Relaxed structures from a DFT study of interstitial H in amorphous In-Ga oxide (In:Ga = 1:1)

They can include metastable forms and reference structures, such as a clean host or a free molecule. Learned potentials proposed many of the starting structures, and made any amorphous part.

A periodic cell (Ga36HIn36O108, charge -1), relaxed in r2SCAN:
181
Lattice="13.2056 0 0 0 13.2056 0 0 0 13.2056" pbc="T T T"
O 12.213 3.295 0.042
Ga 1.812 6.467 0.185
In 10.514 4.596 0.53
O 6.37 8.4 0.583
Ga 12.5 8.868 0.588
In 1.006 3.315 0.679
O 4.458 3.224 0.793
O 7.172 3.325 0.788
Ga 5.836 4.547 0.878
O 9.115 6.349 0.877
Ga 2.44 9.36 1.039
In 6.505 12.731 1.003
O 2.947 7.593 1.098
O 9.675 2.552 1.173
O 11.791 11.036 1.278
O 1.611 11.933 1.366
O 4.534 0.142 1.5
O 1.544 5.198 1.507
Ga 7.49 9.436 1.638
In 11.395 1.505 1.694
O 0.69 9.441 1.65
O 7.736 11.249 1.719
O 2.167 1.938 1.804
O 9.304 9.195 1.778
Ga 3.989 1.872 2.007
O 3.869 9.989 1.994
O 5.385 5.864 2.07
Ga 9.977 7.476 2.073
In 4.879 7.971 2.084
O 11.742 8.019 2.052
In 9.781 11.215 2.286
Ga 0.094 11.559 2.347
O 12.972 2.711 2.508
O 10.799 5.166 2.503
O 10.117 0.062 2.626
In 8.094 2.496 2.571
O 6.973 0.786 2.728
In 3.55 11.892 2.671
O 12.816 0.109 2.93
O 6.554 8.899 3.118
Ga 1.043 1.346 3.177
O 7.201 4.285 3.341
Ga 12.923 8.716 3.348
In 2.344 5.95 3.397
In 12.193 4.278 3.745
O 2.273 13.082 3.739
O 4.553 1.996 3.78
Ga 5.689 5.267 3.813
O 9.281 7.171 3.758
O 3.814 7.441 3.807
O 13.058 10.529 3.846
In 9.04 5.099 3.926
O 0.926 7.483 3.868
O 9.567 3.032 4.02
O 3.925 4.673 4.107
H 2.486 10.496 4.133
Ga 5.869 0.725 4.206
O 10.344 11.063 4.441
O 4.981 12.264 4.4
In 11.154 13.073 4.425
O 0.848 4.9 4.65
Ga 7.143 8.338 4.731
O 1.595 2.036 4.82
O 6.474 6.618 4.859
O 11.801 8.576 4.961
O 12.021 2.682 5.166
O 11.469 5.769 5.2
Ga 4.106 3.267 5.32
Ga 10.188 7.649 5.341
O 7.631 11.767 5.251
Ga 2.669 0.615 5.372
O 8.682 8.924 5.54
Ga 1.941 10.833 5.547
Ga 10.235 2.441 5.615
In 0.117 6.755 5.648
Ga 12.105 10.434 5.586
Ga 5.898 11.167 5.617
O 9.719 0.667 5.742
O 6.786 1.275 5.721
In 4.072 8.106 5.711
O 5.834 9.312 5.731
O 12.46 12.347 5.819
O 5.801 3.874 5.88
O 8.842 5.367 5.946
Ga 9.123 10.678 5.851
In 0.698 3.357 6.152
O 3.865 1.615 6.318
Ga 8.067 0.103 6.434
O 2.281 7.013 6.415
O 0.546 10.071 6.474
O 2.229 12.431 6.504
O 3.224 9.931 6.647
In 6.902 5.646 6.715
O 2.923 3.939 6.788
O 10.77 10.344 7.039
Ga 6.625 2.685 7.125
In 10.616 5.145 7.117
O 4.835 6.576 7.088
O 10.39 7.318 7.117
O 10.107 3.087 7.286
Ga 3.21 5.695 7.42
O 5.6 11.738 7.37
O 8.64 11.708 7.49
O 0.48 1.863 7.608
O 12.858 4.664 7.602
O 13.188 7.619 7.556
In 12.927 13.182 7.612
In 1.733 8.81 7.777
O 7.803 1.249 8.049
Ga 3.458 2.244 8.085
O 7.331 4.16 8.129
O 7.375 7.211 8.065
In 3.596 11.815 8.069
O 5.248 2.598 8.437
In 11.406 8.591 8.398
O 10.967 0.065 8.451
Ga 10.263 11.573 8.557
In 5.493 7.912 8.75
In 9.716 1.79 8.887
O 3.465 8.36 8.883
In 7.031 11.239 8.885
O 3.483 0.514 8.97
In 0.401 6.119 9.036
O 2.453 5.662 9.074
O 10.103 5.672 9.059
In 13.071 3.124 9.203
Ga 8.778 6.981 9.196
O 0.832 12.348 9.15
O 2.271 2.82 9.419
O 9.641 8.539 9.556
O 11.517 10.519 9.607
O 1.143 9.556 9.712
In 6.124 1.379 9.832
O 6.351 9.528 9.764
O 11.014 3.228 9.875
In 6.514 4.588 10.036
O 5.406 6.283 9.975
O 12.394 7.484 9.965
O 3.83 11.095 10.009
O 8.926 11.423 10.035
Ga 0.048 10.963 10.072
In 1.779 0.843 10.247
O 6.473 12.645 10.294
O 13.06 1.49 10.511
O 0.463 4.655 10.527
Ga 2.377 4.387 10.621
O 7.306 2.822 10.698
Ga 10.082 4.829 10.667
In 3.002 9.288 10.687
O 8.248 5.915 10.763
O 9.619 1.045 10.926
O 4.37 4.147 11.006
In 9.813 9.727 11.227
In 4.536 12.472 11.41
Ga 8.798 12.679 11.451
O 4.902 1.321 11.611
Ga 4.502 6.29 11.572
In 11.449 2.087 11.68
Ga 12.094 7.198 11.688
O 4.474 8.202 11.712
O 2.693 5.947 11.876
In 6.112 9.513 11.9
O 13.135 11.446 11.903
O 2.52 13.016 11.888
O 9.681 3.662 12.039
O 11.02 5.799 11.983
O 8.118 8.867 12.03
O 2.178 3.027 12.149
Ga 4.019 2.791 12.218
O 11.381 8.831 12.352
O 9.939 11.512 12.424
In 8.207 2.329 12.509
O 2.354 10.083 12.548
O 5.997 5.679 12.604
In 7.767 6.891 12.621
Ga 1.585 11.753 12.75
O 7.791 0.304 12.775
O 5.606 11.335 12.777
O 0.277 7.402 12.92
Ga 11.636 11.981 12.874
O 11.807 0.548 13.109

A periodic cell (Ga36HIn36O108, charge -1), relaxed in HSE06:
181
Lattice="13.2056 0 0 0 13.2056 0 0 0 13.2056" pbc="T T T"
O 12.228 3.311 0.041
Ga 1.842 6.46 0.192
In 10.527 4.595 0.533
O 6.364 8.433 0.582
Ga 12.522 8.782 0.578
In 1.008 3.329 0.693
O 4.488 3.207 0.79
O 7.196 3.363 0.783
Ga 5.835 4.557 0.872
O 9.137 6.37 0.864
Ga 2.434 9.379 1.031
In 6.514 12.744 0.979
O 2.963 7.621 1.068
O 9.676 2.544 1.183
O 11.773 11.076 1.309
O 1.598 11.91 1.358
O 4.55 0.142 1.506
O 1.579 5.202 1.52
O 0.678 9.414 1.63
Ga 7.478 9.456 1.647
In 11.388 1.498 1.706
O 7.739 11.267 1.71
O 2.171 1.963 1.818
O 9.289 9.213 1.802
Ga 3.994 1.871 2.012
O 3.856 10 1.996
O 5.38 5.872 2.064
Ga 9.96 7.496 2.079
In 4.871 7.979 2.08
O 11.732 8.01 2.056
In 9.778 11.223 2.306
Ga 0.084 11.567 2.354
O 12.96 2.705 2.505
O 10.789 5.122 2.511
O 10.135 0.058 2.646
In 8.087 2.527 2.567
O 6.977 0.815 2.702
In 3.567 11.899 2.67
O 12.823 0.11 2.95
O 6.556 8.874 3.111
Ga 1.041 1.351 3.177
O 7.207 4.314 3.336
Ga 12.921 8.711 3.346
In 2.343 5.937 3.426
In 12.193 4.279 3.749
O 2.307 13.104 3.718
O 4.569 2.003 3.778
Ga 5.694 5.29 3.803
O 9.302 7.154 3.764
O 3.808 7.435 3.802
O 13.062 10.519 3.839
In 9.041 5.096 3.949
O 0.907 7.46 3.866
O 9.521 3.032 4.046
O 3.943 4.68 4.126
H 2.478 10.499 4.112
Ga 5.886 0.73 4.192
O 10.344 11.061 4.445
O 5.019 12.258 4.369
In 11.157 13.056 4.436
O 0.842 4.888 4.654
Ga 7.134 8.336 4.736
O 1.544 2 4.843
O 6.475 6.615 4.877
O 11.798 8.578 4.956
O 12.004 2.706 5.162
O 11.478 5.765 5.213
Ga 4.134 3.271 5.333
Ga 10.194 7.65 5.345
O 7.653 11.759 5.262
Ga 2.662 0.613 5.367
O 8.681 8.917 5.532
Ga 1.955 10.814 5.542
Ga 10.228 2.443 5.618
In 0.114 6.75 5.649
Ga 12.115 10.425 5.592
Ga 5.914 11.166 5.597
O 9.737 0.665 5.746
O 6.787 1.251 5.725
In 4.071 8.094 5.705
O 5.824 9.314 5.701
O 12.454 12.34 5.833
O 5.824 3.857 5.901
Ga 9.132 10.664 5.859
O 8.839 5.371 5.961
In 0.677 3.349 6.156
O 3.847 1.624 6.305
Ga 8.083 0.102 6.435
O 2.281 7.001 6.406
O 0.556 10.059 6.461
O 2.276 12.404 6.478
O 3.222 9.892 6.628
In 6.903 5.639 6.731
O 2.933 3.939 6.789
O 10.769 10.338 7.041
Ga 6.629 2.666 7.145
In 10.612 5.148 7.122
O 4.831 6.587 7.092
O 10.405 7.315 7.117
O 10.115 3.092 7.287
Ga 3.212 5.692 7.412
O 5.604 11.708 7.35
O 13.198 7.618 7.55
O 8.633 11.692 7.502
O 0.428 1.873 7.618
O 12.864 4.663 7.608
In 12.876 13.201 7.616
In 1.735 8.808 7.771
O 7.836 1.264 8.039
In 3.627 11.824 8.044
Ga 3.452 2.236 8.083
O 7.362 7.201 8.087
O 7.288 4.162 8.157
O 5.248 2.533 8.432
In 11.404 8.573 8.405
O 10.939 0.052 8.457
Ga 10.245 11.558 8.566
In 5.482 7.91 8.763
O 3.411 0.503 8.927
In 9.736 1.793 8.883
O 3.457 8.364 8.884
In 7.021 11.245 8.884
In 0.423 6.115 9.015
O 2.462 5.662 9.067
O 10.069 5.654 9.058
O 0.756 12.36 9.145
In 13.08 3.138 9.219
Ga 8.763 6.973 9.218
O 2.272 2.813 9.425
O 9.654 8.517 9.577
O 11.497 10.503 9.607
O 1.138 9.567 9.699
O 6.335 9.541 9.756
In 6.131 1.408 9.877
O 11.022 3.228 9.881
O 12.407 7.46 9.947
O 5.411 6.292 9.991
O 3.789 11.11 9.981
In 6.516 4.604 10.063
Ga 0.027 10.957 10.068
O 8.905 11.434 10.054
In 1.753 0.819 10.215
O 6.372 12.655 10.217
O 13.071 1.518 10.53
O 0.481 4.67 10.512
Ga 2.391 4.39 10.619
O 7.29 2.842 10.742
Ga 10.089 4.82 10.669
In 2.996 9.308 10.67
O 8.245 5.919 10.786
O 9.644 1.06 10.923
O 4.383 4.138 11.001
In 9.817 9.713 11.235
In 4.515 12.47 11.381
Ga 8.869 12.69 11.466
O 4.869 1.314 11.605
Ga 4.509 6.33 11.58
In 11.464 2.1 11.691
Ga 12.102 7.172 11.665
O 4.478 8.237 11.687
O 2.718 5.952 11.88
In 6.118 9.527 11.892
O 13.13 11.455 11.899
O 2.502 13.009 11.86
O 9.697 3.657 12.049
O 11.025 5.787 11.978
O 8.113 8.864 12.02
Ga 4.016 2.798 12.219
O 2.187 3.073 12.177
O 11.403 8.808 12.344
O 9.975 11.499 12.407
In 8.223 2.339 12.527
O 2.346 10.086 12.536
O 5.993 5.714 12.617
In 7.772 6.901 12.632
O 7.793 0.31 12.737
O 5.615 11.357 12.74
Ga 1.58 11.752 12.741
O 0.279 7.343 12.915
Ga 11.653 11.983 12.897
O 11.78 0.556 13.117

A periodic cell (Ga36HIn36O108, charge -1), relaxed in r2SCAN:
181
Lattice="13.2056 0 0 0 13.2056 0 0 0 13.2056" pbc="T T T"
Ga 1.794 6.484 0.176
In 10.581 4.593 0.463
O 6.337 8.355 0.546
In 0.995 3.279 0.665
O 7.172 3.323 0.724
Ga 12.493 8.961 0.655
O 4.427 3.218 0.834
Ga 5.837 4.537 0.834
O 9.077 6.213 0.915
O 2.937 7.593 1.101
Ga 2.465 9.37 1.055
In 6.638 12.68 1.064
O 9.701 2.603 1.214
O 11.962 10.939 1.264
O 1.808 11.862 1.407
O 4.606 0.117 1.535
O 1.587 5.156 1.454
Ga 7.519 9.282 1.631
In 11.315 1.411 1.744
O 9.322 8.977 1.739
O 0.754 9.444 1.736
O 7.756 11.097 1.738
O 2.148 1.853 1.864
Ga 3.992 1.842 2.019
O 5.289 5.858 1.951
In 4.866 7.942 2.034
Ga 10.141 7.231 2.101
O 11.196 5.493 2.218
O 11.757 8.201 2.169
O 3.838 9.884 2.167
In 9.848 10.946 2.204
Ga 0.273 11.476 2.377
O 10.148 12.94 2.38
In 8.063 2.622 2.538
O 12.9 2.773 2.487
O 7.049 0.823 2.737
In 3.675 11.851 2.69
O 12.929 0.012 2.821
Ga 0.854 1.445 3.132
O 6.562 8.756 3.11
O 6.9 4.248 3.292
In 2.308 5.839 3.352
Ga 13.019 8.7 3.444
In 12.076 4.445 3.705
Ga 5.434 5.403 3.741
H 11.101 1.602 3.795
O 4.47 1.823 3.826
O 4.018 7.102 3.822
O 9.368 7.064 3.772
O 1.029 7.461 3.931
O 9.431 3.356 4.033
O 3.836 4.485 4.047
O 0.217 10.523 4.015
Ga 5.925 0.678 4.193
In 8.498 5.24 4.165
O 2.278 12.361 4.164
O 5.078 12.203 4.346
In 11.027 13.042 4.315
O 10.367 10.996 4.46
O 0.832 4.857 4.595
O 1.481 1.789 4.801
O 6.621 6.494 4.804
Ga 7.114 8.317 4.773
O 11.845 8.661 5.007
Ga 4.166 3.177 5.326
O 11.928 3.158 5.324
O 11.491 5.961 5.262
O 7.592 11.697 5.318
Ga 2.636 0.496 5.431
Ga 10.266 7.581 5.359
Ga 1.553 11.073 5.438
Ga 10.208 2.432 5.456
O 8.686 8.879 5.519
In 3.966 8.083 5.624
O 9.593 0.682 5.652
In 0.216 6.686 5.718
O 5.765 9.251 5.733
Ga 11.986 10.492 5.651
Ga 5.84 11.119 5.664
O 12.422 12.415 5.732
O 6.71 1.22 5.764
O 5.805 3.832 5.93
O 2.85 9.821 5.924
Ga 9.084 10.641 5.883
In 0.72 3.342 6.095
O 8.868 5.595 6.137
O 3.779 1.575 6.35
O 2.284 6.938 6.418
Ga 8.033 0.1 6.472
O 0.347 10.352 6.743
O 2.103 12.471 6.734
O 2.928 3.922 6.781
In 6.817 5.639 6.804
O 4.832 6.593 7.044
In 10.715 4.998 7.077
O 10.669 10.414 7.079
Ga 6.644 2.667 7.181
O 9.949 3.038 7.16
O 10.421 7.489 7.204
Ga 3.237 5.673 7.428
O 5.434 11.655 7.403
O 0.398 1.898 7.551
O 12.938 4.772 7.57
O 0.054 7.712 7.556
In 1.737 8.982 7.624
O 8.571 11.748 7.559
In 13.002 13.136 7.593
O 7.378 7.31 7.984
O 7.766 1.253 8.074
Ga 3.426 2.323 8.095
O 7.348 4.159 8.15
In 3.509 12.013 8.255
O 10.989 0.081 8.396
O 5.217 2.653 8.43
In 11.586 8.76 8.444
Ga 9.088 7.201 8.572
O 3.584 8.761 8.589
Ga 10.235 11.623 8.597
In 5.52 7.962 8.736
In 9.726 1.796 8.832
In 6.978 11.298 8.922
O 10.097 5.681 8.954
In 0.449 6.206 9.049
O 3.527 0.68 9.135
O 2.518 5.779 9.098
In 13.066 3.173 9.163
O 0.917 12.475 9.243
O 2.202 2.916 9.378
O 9.74 8.63 9.505
O 11.6 10.634 9.606
O 1.192 9.626 9.651
O 10.996 3.27 9.767
O 6.355 9.566 9.79
In 6.013 1.426 9.863
O 5.374 6.253 9.87
O 12.471 7.566 10.006
In 6.641 4.653 10.077
Ga 0.129 11.058 10.095
O 3.792 11.2 10.123
O 8.929 11.438 10.097
O 6.365 12.686 10.287
In 1.801 1.005 10.424
O 13.049 1.554 10.491
O 0.471 4.708 10.501
Ga 2.368 4.433 10.608
Ga 10.008 4.899 10.614
In 3.033 9.325 10.599
O 7.279 2.807 10.696
O 8.288 5.76 10.845
O 9.659 1.046 10.899
O 4.312 4.161 11.021
In 9.813 9.705 11.25
Ga 4.5 6.254 11.504
Ga 8.926 12.681 11.514
In 11.447 2.133 11.646
O 4.479 8.186 11.559
In 4.579 12.509 11.551
O 4.946 1.359 11.725
Ga 12.101 7.236 11.718
O 10.99 5.85 11.923
O 2.676 5.969 11.868
In 6.132 9.49 11.909
O 0.017 11.473 11.947
O 9.766 3.608 11.988
O 2.567 13.09 11.999
O 2.156 2.926 12.121
O 8.135 8.828 12.052
Ga 4.009 2.815 12.251
O 11.388 8.853 12.39
In 8.235 2.328 12.463
O 5.992 5.662 12.539
O 10.036 11.485 12.467
In 7.842 6.821 12.589
O 2.438 10.071 12.552
O 7.856 0.29 12.791
O 5.65 11.307 12.848
Ga 1.682 11.745 12.775
Ga 11.719 12.006 12.932
O 0.258 7.439 12.987
O 11.829 0.585 13.11
O 12.272 3.347 13.157

A periodic cell (Ga36HIn36O108, charge -1), relaxed in HSE06:
181
Lattice="13.2056 0 0 0 13.2056 0 0 0 13.2056" pbc="T T T"
Ga 1.807 6.5 0.183
In 10.604 4.6 0.466
O 6.329 8.384 0.549
In 0.999 3.306 0.685
O 7.195 3.365 0.737
Ga 12.492 8.951 0.653
O 4.458 3.198 0.824
Ga 5.831 4.547 0.823
O 9.111 6.238 0.893
Ga 2.469 9.392 1.043
In 6.642 12.688 1.038
O 2.96 7.622 1.067
O 9.699 2.601 1.226
O 11.971 10.93 1.262
O 1.81 11.841 1.394
O 4.618 0.112 1.549
O 1.606 5.179 1.472
Ga 7.508 9.295 1.642
In 11.31 1.41 1.746
O 0.757 9.427 1.729
O 7.752 11.108 1.723
O 9.309 8.984 1.779
O 2.159 1.875 1.877
Ga 4.003 1.839 2.02
O 5.3 5.858 1.96
In 4.861 7.941 2.033
Ga 10.139 7.228 2.115
O 3.848 9.896 2.148
O 11.191 5.474 2.233
O 11.754 8.193 2.163
In 9.84 10.94 2.226
Ga 0.278 11.472 2.374
O 10.176 12.914 2.374
In 8.063 2.643 2.544
O 12.904 2.774 2.483
O 7.057 0.842 2.716
In 3.689 11.848 2.691
O 12.948 0.009 2.814
Ga 0.853 1.451 3.126
O 6.564 8.731 3.107
O 6.919 4.26 3.32
In 2.308 5.831 3.382
Ga 13.02 8.694 3.438
In 12.085 4.443 3.71
Ga 5.447 5.401 3.744
H 11.1 1.594 3.759
O 4.501 1.84 3.817
O 9.383 7.03 3.79
O 3.999 7.113 3.815
O 0.998 7.429 3.933
O 0.227 10.514 4.005
O 9.414 3.349 4.055
O 3.849 4.501 4.079
Ga 5.942 0.68 4.179
In 8.5 5.227 4.214
O 2.306 12.337 4.169
O 5.114 12.197 4.32
In 11.029 13.044 4.309
O 10.372 11 4.457
O 0.829 4.842 4.609
O 1.456 1.764 4.809
O 6.609 6.49 4.829
Ga 7.106 8.307 4.776
O 11.835 8.666 4.993
O 11.936 3.13 5.29
Ga 4.179 3.168 5.333
O 11.493 5.951 5.292
O 7.621 11.69 5.318
Ga 2.612 0.48 5.441
Ga 10.278 7.589 5.359
Ga 1.571 11.046 5.433
Ga 10.211 2.443 5.467
O 8.685 8.873 5.505
O 9.612 0.692 5.647
In 3.968 8.062 5.63
Ga 11.989 10.491 5.648
Ga 5.869 11.114 5.637
In 0.218 6.673 5.727
O 5.756 9.251 5.704
O 12.407 12.414 5.732
O 6.716 1.196 5.765
O 2.839 9.776 5.927
Ga 9.095 10.629 5.876
O 5.814 3.814 5.951
In 0.703 3.325 6.096
O 8.846 5.572 6.177
O 3.757 1.572 6.333
O 2.28 6.915 6.409
Ga 8.056 0.103 6.471
O 0.35 10.336 6.718
O 2.13 12.431 6.729
O 2.933 3.908 6.795
In 6.797 5.633 6.83
In 10.706 5.016 7.103
O 4.822 6.591 7.056
O 10.664 10.413 7.072
Ga 6.642 2.65 7.196
O 9.999 3.048 7.173
O 10.409 7.496 7.206
Ga 3.229 5.663 7.429
O 5.463 11.63 7.377
O 0.372 1.904 7.562
O 12.932 4.767 7.576
O 0.055 7.709 7.554
In 1.729 8.982 7.627
O 8.564 11.747 7.565
In 12.952 13.154 7.58
O 7.358 7.305 8.003
O 7.81 1.279 8.06
Ga 3.416 2.314 8.093
O 7.299 4.158 8.181
In 3.574 12.018 8.209
O 10.966 0.074 8.392
O 5.215 2.573 8.424
In 11.58 8.743 8.453
Ga 9.075 7.213 8.566
O 3.568 8.738 8.594
Ga 10.222 11.612 8.596
In 9.755 1.803 8.833
In 5.505 7.962 8.763
In 6.984 11.3 8.92
O 10.068 5.689 8.964
In 0.461 6.203 9.041
O 3.447 0.658 9.081
O 2.512 5.77 9.096
In 13.07 3.186 9.176
O 0.817 12.486 9.227
O 2.206 2.905 9.399
O 9.739 8.627 9.512
O 1.186 9.637 9.644
O 11.582 10.615 9.593
O 11 3.281 9.777
O 6.343 9.582 9.785
In 6.043 1.462 9.906
O 5.388 6.255 9.884
O 12.478 7.552 9.996
In 6.667 4.682 10.108
Ga 0.103 11.05 10.089
O 3.758 11.21 10.082
O 8.919 11.452 10.105
O 6.292 12.703 10.21
In 1.763 0.954 10.36
O 13.053 1.587 10.509
O 0.474 4.718 10.488
Ga 2.362 4.43 10.625
Ga 10.022 4.905 10.628
In 3.027 9.343 10.585
O 7.263 2.839 10.76
O 9.678 1.062 10.896
O 8.303 5.755 10.89
O 4.311 4.174 11.033
In 9.802 9.7 11.253
Ga 4.494 6.266 11.503
O 4.483 8.206 11.521
In 4.553 12.51 11.503
Ga 8.967 12.699 11.518
O 4.898 1.355 11.696
In 11.458 2.146 11.66
Ga 12.113 7.237 11.712
O 11.023 5.839 11.922
O 2.677 5.986 11.87
In 6.127 9.498 11.906
O 0.01 11.482 11.939
O 9.787 3.609 12.004
O 8.123 8.827 12.044
O 2.542 13.086 11.956
Ga 3.994 2.821 12.247
O 2.154 2.993 12.16
O 11.391 8.849 12.381
O 10.054 11.483 12.446
In 8.257 2.349 12.498
O 2.437 10.082 12.537
O 5.987 5.696 12.552
In 7.843 6.834 12.605
O 7.854 0.307 12.762
O 5.658 11.337 12.794
Ga 1.676 11.75 12.762
Ga 11.724 12.006 12.945
O 0.261 7.438 12.986
O 11.8 0.586 13.115
O 12.282 3.349 13.171
